Relaxed structures: P63/mmc Er(0001) on P63/mmc Tm(0001)

1 cell of Er(0001) on 1 of Tm(0001), with [1-210] along [11-20]; the film is strained by −0.6% and −0.6% in the plane and +0.5% along its normal. The learned potential PET-MAD placed the film on the substrate, for up to three pairs of terminations. DFT then relaxed up to 6 Å on each side of the interface, with the rest of the substrate held and the rest of the film rigid, and the same atoms of each slab alone.

The interface (Er5Tm5), relaxed in r2SCAN+rVV10:
10
Lattice="3.5479 0 0 -1.7739 3.0725 0 0 0 40.32" pbc="T T F"
Tm 1.775 1.011 7.191
Tm 0 2.046 9.977
Tm 1.774 1.024 12.876
Tm -0.004 2.047 15.647
Tm 1.765 1.022 18.402
Er -0.009 2.042 21.165
Er 1.761 1.018 23.933
Er -0.011 2.041 26.702
Er 1.765 1.015 29.605
Er 0 2.034 32.392

The slab of P63/mmc Tm(0001) alone (Tm5), relaxed in r2SCAN+rVV10:
5
Lattice="3.5479 0 0 -1.7739 3.0725 0 0 0 25.6" pbc="T T F"
Tm 1.775 1.011 7.116
Tm 0 2.046 9.902
Tm 1.774 1.024 12.801
Tm 0.006 2.049 15.562
Tm 1.798 1.016 18.264

The strained slab of P63/mmc Er(0001) alone (Er5), relaxed in r2SCAN+rVV10:
5
Lattice="3.5479 0 0 -1.7739 3.0725 0 0 0 25.6" pbc="T T F"
Er -0.048 2.052 7.306
Er 1.754 1.013 10.026
Er -0.014 2.037 12.81
Er 1.762 1.012 15.713
Er -0.002 2.031 18.5
